Relaxed structures: F-43m CdTe(110) on I-42d AgGaSe2(101)

4 cells of CdTe(110) on 3 of AgGaSe2(101), with [1-11] along [1-3-1]; the film is strained by −2.8% and −4.4% in the plane and +3.9% along its normal. The learned potential PET-MAD placed the film on the substrate, for up to three pairs of terminations. DFT then relaxed up to 6 Å on each side of the interface, with the rest of the substrate held and the rest of the film rigid, and the same atoms of each slab alone.

The slab of I-42d AgGaSe2(101) alone (30 Ag, 30 Ga and 60 Se atoms), relaxed in r2SCAN+rVV10:
120
Lattice="8.9723 6.2408 0 -8.9723 6.2408 0 0 0 38.4" pbc="T T F"
Se -1.399 3.966 6.708
Se 4.583 3.966 6.708
Se 1.592 10.207 6.708
Se 1.618 1.597 7.528
Se -1.373 7.838 7.528
Se 4.609 7.838 7.528
Ga -6.334 5.726 7.798
Ga -0.353 5.726 7.798
Ga 5.629 5.726 7.798
Ga -2.99 3.384 8.383
Ga 2.992 3.384 8.383
Ga 0.001 9.625 8.383
Se -4.347 5.357 9.012
Se 1.634 5.357 9.012
Se 7.616 5.357 9.012
Ag 0.161 1.218 9.684
Ag -2.83 7.459 9.684
Ag 3.151 7.459 9.684
Se -1.709 2.935 10.403
Se -4.699 9.176 10.403
Se 1.282 9.176 10.403
Ag -5.982 4.845 11.023
Ag 0 4.845 11.023
Ag 5.981 4.845 11.023
Se -7.477 6.859 11.878
Se -1.495 6.859 11.878
Se 4.486 6.859 11.878
Ga -2.991 2.449 12.373
Ga 2.991 2.449 12.373
Ga 0 8.69 12.373
Se -4.302 4.367 13.029
Se 1.679 4.367 13.029
Se -1.311 10.608 13.029
Ga 0 0.045 13.685
Ga -2.991 6.286 13.685
Ga 2.991 6.286 13.685
Se -1.495 1.875 14.18
Se -4.486 8.116 14.18
Se 1.495 8.116 14.18
Ag 0 3.882 14.998
Ag -2.991 10.123 14.998
Ag 2.991 10.123 14.998
Se -7.661 5.801 15.654
Se -1.679 5.801 15.654
Se 4.302 5.801 15.654
Ag -5.981 7.719 16.31
Ag 0 7.719 16.31
Ag 5.981 7.719 16.31
Se -4.486 3.485 17.128
Se 1.495 3.485 17.128
Se -1.495 9.726 17.128
Ga -2.991 5.315 17.623
Ga 2.991 5.315 17.623
Ga 0 11.556 17.623
Se -1.311 0.993 18.279
Se -4.302 7.234 18.279
Se 1.679 7.234 18.279
Ga 0 2.912 18.935
Ga -2.991 9.152 18.935
Ga 2.991 9.152 18.935
Se -1.495 4.742 19.43
Se 4.486 4.742 19.43
Se 1.495 10.983 19.43
Ag -5.981 6.749 20.248
Ag 0 6.749 20.248
Ag 5.981 6.749 20.248
Se 1.311 2.426 20.904
Se -1.679 8.667 20.904
Se 4.302 8.667 20.904
Ag -2.991 4.345 21.56
Ag 2.991 4.345 21.56
Ag 0 10.586 21.56
Se -4.486 6.352 22.378
Se 1.495 6.352 22.378
Se 7.477 6.352 22.378
Ga 0 1.941 22.873
Ga -2.991 8.182 22.873
Ga 2.991 8.182 22.873
Se -1.311 3.86 23.529
Se 4.67 3.86 23.529
Se 1.679 10.1 23.529
Ga -5.981 5.778 24.185
Ga 0 5.778 24.185
Ga 5.981 5.778 24.185
Se 1.495 1.368 24.68
Se -1.495 7.608 24.68
Se 4.486 7.609 24.68
Ag -2.991 3.374 25.497
Ag 2.991 3.374 25.497
Ag 0 9.615 25.497
Se -4.67 5.293 26.154
Se 1.311 5.293 26.154
Se 7.293 5.293 26.154
Ag 0.02 0.952 26.823
Ag -2.971 7.194 26.823
Ag 3.011 7.193 26.823
Se -1.494 2.952 27.628
Se -4.485 9.193 27.628
Se 1.497 9.192 27.627
Ga -5.971 4.765 28.113
Ga 0.009 4.767 28.113
Ga 5.992 4.766 28.113
Se -7.25 6.722 28.767
Se -1.271 6.722 28.768
Se 4.711 6.722 28.768
Ga -2.903 2.36 29.528
Ga 3.078 2.361 29.529
Ga 0.087 8.602 29.527
Se -4.342 4.329 29.863
Se 1.638 4.331 29.863
Se -1.352 10.572 29.864
Ag -0.301 0.507 30.364
Ag -3.294 6.745 30.364
Ag 2.688 6.747 30.364
Ag -0.185 3.262 31.147
Ag -3.177 9.502 31.142
Ag 2.807 9.499 31.141
Se -2.092 1.816 31.689
Se -5.082 8.057 31.692
Se 0.899 8.057 31.69

The strained slab of F-43m CdTe(110) alone (40 Cd and 40 Te atoms), relaxed in r2SCAN+rVV10:
80
Lattice="8.9723 6.2408 0 -8.9723 6.2408 0 0 0 35.84" pbc="T T F"
Te -7.169 5.226 6.892
Te -2.683 5.226 6.892
Te 1.803 5.226 6.892
Te 6.289 5.226 6.892
Cd -4.928 3.874 7.736
Cd -0.441 3.874 7.736
Cd 4.045 3.874 7.736
Cd -0.441 10.115 7.736
Cd -7.168 6.418 9.428
Cd -2.682 6.418 9.428
Cd 1.804 6.418 9.428
Cd 6.291 6.418 9.428
Te -0.439 1.858 9.604
Te -4.926 8.099 9.604
Te -0.439 8.099 9.604
Te 4.047 8.099 9.604
Cd -0.433 3.404 11.925
Cd 4.054 3.404 11.925
Te -7.162 5.058 11.926
Te -2.675 5.058 11.926
Te 1.811 5.058 11.926
Te 6.297 5.058 11.926
Cd -0.432 9.645 11.925
Cd 4.054 9.645 11.925
Te -0.432 1.937 14.323
Cd -7.162 6.525 14.323
Cd -2.676 6.525 14.323
Cd 1.81 6.525 14.323
Cd 6.297 6.525 14.323
Te -4.918 8.178 14.323
Te -0.432 8.178 14.323
Te 4.054 8.178 14.323
Cd -0.433 3.404 16.721
Cd 4.054 3.404 16.721
Te -7.162 5.058 16.721
Te -2.675 5.058 16.721
Te 1.811 5.058 16.721
Te 6.297 5.058 16.721
Cd -0.432 9.645 16.721
Cd 4.054 9.645 16.721
Te -0.432 1.937 19.119
Cd -7.162 6.525 19.119
Cd -2.676 6.525 19.119
Cd 1.81 6.525 19.119
Cd 6.297 6.525 19.119
Te -4.918 8.178 19.119
Te -0.432 8.178 19.119
Te 4.054 8.178 19.119
Cd -0.433 3.404 21.516
Cd 4.054 3.404 21.516
Te -7.162 5.058 21.517
Te -2.675 5.058 21.517
Te 1.811 5.058 21.517
Te 6.297 5.058 21.517
Cd -0.432 9.645 21.516
Cd 4.054 9.645 21.516
Te -0.432 1.937 23.914
Cd -7.162 6.525 23.914
Cd -2.676 6.525 23.914
Cd 1.81 6.525 23.914
Cd 6.297 6.525 23.914
Te -4.918 8.178 23.914
Te -0.432 8.178 23.914
Te 4.054 8.178 23.914
Te -2.682 4.979 26.236
Te 1.804 4.979 26.236
Te 6.29 4.979 26.236
Te 1.804 11.22 26.236
Cd -0.439 3.298 26.412
Cd 4.047 3.298 26.412
Cd -0.439 9.539 26.412
Cd 4.047 9.539 26.412
Cd -7.171 6.995 28.104
Cd -2.684 6.995 28.104
Cd 1.802 6.995 28.104
Cd 6.288 6.995 28.104
Te -0.44 2.106 28.948
Te -4.926 8.347 28.948
Te -0.44 8.347 28.948
Te 4.046 8.347 28.948

The interface (30 Ag, 40 Cd, 30 Ga, 60 Se and 40 Te atoms), relaxed in r2SCAN+rVV10:
200
Lattice="8.9723 6.2408 0 -8.9723 6.2408 0 0 0 64" pbc="T T F"
Se -5.089 6.401 7.694
Se 0.893 6.401 7.694
Se 6.874 6.401 7.694
Ag -3.182 4.954 8.24
Ag 2.8 4.954 8.24
Ag -0.191 11.195 8.24
Ag -0.307 1.465 9.027
Ag -3.298 7.706 9.027
Ag 2.684 7.706 9.027
Se -1.359 3.883 9.52
Se 4.622 3.883 9.52
Se 1.631 10.124 9.52
Ga -5.9 5.856 9.855
Ga 0.081 5.856 9.855
Ga 6.063 5.856 9.855
Se 1.711 1.488 10.629
Se -1.28 7.729 10.629
Se 4.702 7.729 10.629
Ga -2.985 3.444 11.27
Ga 2.996 3.444 11.27
Ga 0.005 9.684 11.27
Se -4.489 5.259 11.754
Se 1.492 5.259 11.754
Se 7.474 5.259 11.754
Ag 0 1.016 12.575
Ag -2.991 7.256 12.575
Ag 2.991 7.256 12.575
Se -1.679 2.934 13.231
Se -4.67 9.175 13.231
Se 1.311 9.175 13.231
Ag -5.981 4.853 13.887
Ag 0 4.853 13.887
Ag 5.981 4.853 13.887
Se -7.477 6.859 14.705
Se -1.495 6.859 14.705
Se 4.486 6.859 14.705
Ga -2.991 2.449 15.2
Ga 2.991 2.449 15.2
Ga 0 8.69 15.2
Se -4.302 4.367 15.856
Se 1.679 4.367 15.856
Se -1.311 10.608 15.856
Ga 0 0.045 16.512
Ga -2.991 6.286 16.512
Ga 2.991 6.286 16.512
Se -1.495 1.875 17.007
Se -4.486 8.116 17.007
Se 1.495 8.116 17.007
Ag 0 3.882 17.825
Ag -2.991 10.123 17.825
Ag 2.991 10.123 17.825
Se -7.661 5.801 18.481
Se -1.679 5.801 18.481
Se 4.302 5.801 18.481
Ag -5.981 7.719 19.137
Ag 0 7.719 19.137
Ag 5.981 7.719 19.137
Se -4.486 3.485 19.955
Se 1.495 3.485 19.955
Se -1.495 9.726 19.955
Ga -2.991 5.315 20.45
Ga 2.991 5.315 20.45
Ga 0 11.556 20.45
Se -1.311 0.993 21.106
Se -4.302 7.234 21.106
Se 1.679 7.234 21.106
Ga 0 2.912 21.762
Ga -2.991 9.152 21.762
Ga 2.991 9.152 21.762
Se -1.495 4.742 22.257
Se 4.486 4.742 22.257
Se 1.495 10.983 22.257
Ag -5.981 6.749 23.075
Ag 0 6.749 23.075
Ag 5.981 6.749 23.075
Se 1.311 2.426 23.731
Se -1.679 8.667 23.731
Se 4.302 8.667 23.731
Ag -2.991 4.345 24.387
Ag 2.991 4.345 24.387
Ag 0 10.586 24.387
Se -4.486 6.352 25.205
Se 1.495 6.352 25.205
Se 7.477 6.352 25.205
Ga 0 1.941 25.7
Ga -2.991 8.182 25.7
Ga 2.991 8.182 25.7
Se -1.311 3.86 26.356
Se 4.67 3.86 26.356
Se 1.679 10.1 26.356
Ga -5.981 5.778 27.012
Ga 0 5.778 27.012
Ga 5.981 5.778 27.012
Se 1.495 1.368 27.507
Se -1.495 7.608 27.507
Se 4.486 7.609 27.507
Ag -3.037 3.402 28.287
Ag 3.006 3.359 28.348
Ag 0.259 9.432 28.501
Se 7.352 5.14 28.894
Se 1.375 5.367 28.939
Se -4.761 5.23 29.006
Ag -3.238 7.285 29.441
Ag -0.027 0.831 29.592
Ag 3.05 7.276 29.724
Se -1.364 3.009 30.261
Se -4.461 9.35 30.507
Ga -0.037 4.959 30.836
Se 1.49 9.135 30.809
Ga 6.1 4.953 30.93
Ga -5.976 4.797 31.059
Se -1.536 6.747 31.393
Se -7.324 6.742 31.596
Se 4.793 6.803 31.67
Ga -2.79 2.511 32.09
Ga 2.926 2.572 32.209
Ga -0.397 8.674 32.355
Se -4.293 4.307 32.744
Se 1.34 4.311 32.688
Se -1.485 10.744 32.809
Cd -3.074 6.282 34.062
Cd -8.022 6.442 34.229
Te -1.302 1.96 34.309
Te -5.413 7.859 34.557
Te 3.176 7.971 34.611
Cd 5.486 6.494 34.738
Te -0.737 7.613 34.794
Cd 1.506 5.865 34.877
Te 1.123 11.25 36.71
Te -3.463 4.967 36.786
Cd 3.513 3.115 36.939
Cd -1.407 3.156 36.927
Te 5.72 4.762 36.904
Cd -0.945 9.413 36.939
Cd 3.321 9.435 36.931
Te 1.086 4.437 37.16
Te -1.121 1.65 39.295
Cd -7.851 6.238 39.295
Cd -3.365 6.238 39.295
Cd 1.121 6.238 39.295
Cd 5.607 6.238 39.295
Te -5.608 7.891 39.295
Te -1.121 7.891 39.295
Te 3.365 7.891 39.295
Cd -1.122 3.118 41.693
Cd 3.365 3.118 41.693
Te -3.365 4.771 41.693
Te 1.122 4.771 41.693
Te 5.608 4.771 41.693
Cd -1.122 9.358 41.693
Cd 3.365 9.358 41.693
Te 1.122 11.012 41.693
Te -1.121 1.65 44.091
Cd -7.851 6.238 44.09
Cd -3.365 6.238 44.09
Cd 1.121 6.238 44.09
Cd 5.607 6.238 44.09
Te -5.608 7.891 44.091
Te -1.121 7.891 44.091
Te 3.365 7.891 44.091
Cd -1.122 3.118 46.488
Cd 3.365 3.118 46.488
Te -3.365 4.771 46.488
Te 1.122 4.771 46.488
Te 5.608 4.771 46.488
Cd -1.122 9.358 46.488
Cd 3.365 9.358 46.488
Te 1.122 11.012 46.488
Te -1.121 1.65 48.886
Cd -7.851 6.238 48.886
Cd -3.365 6.238 48.886
Cd 1.121 6.238 48.886
Cd 5.607 6.238 48.886
Te -5.608 7.891 48.886
Te -1.121 7.891 48.886
Te 3.365 7.891 48.886
Cd -1.122 3.118 51.283
Cd 3.365 3.118 51.283
Te -3.365 4.771 51.284
Te 1.122 4.771 51.284
Te 5.608 4.771 51.284
Cd -1.122 9.358 51.283
Cd 3.365 9.358 51.283
Te 1.122 11.012 51.284
Te -1.128 1.572 53.606
Te -5.615 7.812 53.606
Te -1.129 7.812 53.606
Te 3.358 7.812 53.606
Cd -7.857 6.131 53.782
Cd -3.371 6.131 53.782
Cd 1.115 6.131 53.782
Cd 5.601 6.131 53.782
Cd -1.131 3.587 55.474
Cd 3.356 3.587 55.474
Cd -1.131 9.828 55.474
Cd 3.356 9.828 55.474
Te -3.372 4.939 56.317
Te 1.114 4.939 56.317
Te 5.6 4.939 56.317
Te 1.114 11.18 56.317

The slab of I-42d AgGaSe2(101) alone (30 Ag, 30 Ga and 60 Se atoms), relaxed in r2SCAN+rVV10:
120
Lattice="8.9723 6.2408 0 -8.9723 6.2408 0 0 0 38.4" pbc="T T F"
Se -5.089 6.401 6.711
Se 0.893 6.401 6.711
Se 6.874 6.401 6.711
Ag -3.182 4.954 7.257
Ag 2.8 4.954 7.257
Ag -0.191 11.195 7.257
Ag -0.307 1.465 8.044
Ag -3.298 7.706 8.044
Ag 2.684 7.706 8.044
Se -1.359 3.883 8.537
Se 4.622 3.883 8.537
Se 1.631 10.124 8.537
Ga -5.9 5.856 8.872
Ga 0.081 5.856 8.872
Ga 6.063 5.856 8.872
Se 1.711 1.488 9.646
Se -1.28 7.729 9.646
Se 4.702 7.729 9.646
Ga -2.985 3.444 10.287
Ga 2.996 3.444 10.287
Ga 0.005 9.684 10.287
Se -4.489 5.259 10.771
Se 1.492 5.259 10.771
Se 7.474 5.259 10.771
Ag 0 1.016 11.592
Ag -2.991 7.256 11.592
Ag 2.991 7.256 11.592
Se -1.679 2.934 12.248
Se -4.67 9.175 12.248
Se 1.311 9.175 12.248
Ag -5.981 4.853 12.904
Ag 0 4.853 12.904
Ag 5.981 4.853 12.904
Se -7.477 6.859 13.722
Se -1.495 6.859 13.722
Se 4.486 6.859 13.722
Ga -2.991 2.449 14.217
Ga 2.991 2.449 14.217
Ga 0 8.69 14.217
Se -4.302 4.367 14.873
Se 1.679 4.367 14.873
Se -1.311 10.608 14.873
Ga 0 0.045 15.529
Ga -2.991 6.286 15.529
Ga 2.991 6.286 15.529
Se -1.495 1.875 16.024
Se -4.486 8.116 16.024
Se 1.495 8.116 16.024
Ag 0 3.882 16.842
Ag -2.991 10.123 16.842
Ag 2.991 10.123 16.842
Se -7.661 5.801 17.498
Se -1.679 5.801 17.498
Se 4.302 5.801 17.498
Ag -5.981 7.719 18.154
Ag 0 7.719 18.154
Ag 5.981 7.719 18.154
Se -4.486 3.485 18.972
Se 1.495 3.485 18.972
Se -1.495 9.726 18.972
Ga -2.991 5.315 19.467
Ga 2.991 5.315 19.467
Ga 0 11.556 19.467
Se -1.311 0.993 20.123
Se -4.302 7.234 20.123
Se 1.679 7.234 20.123
Ga 0 2.912 20.779
Ga -2.991 9.152 20.779
Ga 2.991 9.152 20.779
Se -1.495 4.742 21.274
Se 4.486 4.742 21.274
Se 1.495 10.983 21.274
Ag -5.981 6.749 22.092
Ag 0 6.749 22.092
Ag 5.981 6.749 22.092
Se 1.311 2.426 22.748
Se -1.679 8.667 22.748
Se 4.302 8.667 22.748
Ag -2.991 4.345 23.404
Ag 2.991 4.345 23.404
Ag 0 10.586 23.404
Se -4.486 6.352 24.222
Se 1.495 6.352 24.222
Se 7.477 6.352 24.222
Ga 0 1.941 24.717
Ga -2.991 8.182 24.717
Ga 2.991 8.182 24.717
Se -1.311 3.86 25.373
Se 4.67 3.86 25.373
Se 1.679 10.1 25.373
Ga -5.981 5.778 26.029
Ga 0 5.778 26.029
Ga 5.981 5.778 26.029
Se 1.495 1.368 26.524
Se -1.495 7.608 26.524
Se 4.486 7.609 26.524
Ag -2.994 3.384 27.381
Ag 2.988 3.384 27.381
Ag -0.003 9.625 27.381
Se -4.703 5.294 28.002
Se 1.279 5.293 28.002
Se 7.26 5.294 28.002
Ag 0.168 0.759 28.713
Ag -2.823 7 28.713
Ag 3.159 7 28.714
Se -1.356 2.862 29.387
Se -4.347 9.103 29.388
Se 1.634 9.103 29.387
Ga -5.986 4.833 30.018
Ga -0.004 4.833 30.019
Ga 5.978 4.832 30.018
Ga -3.35 2.496 30.589
Ga 2.632 2.495 30.589
Ga -0.36 8.736 30.59
Se -7.356 6.621 30.873
Se -1.374 6.621 30.873
Se 4.608 6.621 30.874
Se -4.394 4.248 31.689
Se 1.589 4.248 31.689
Se -1.403 10.489 31.689
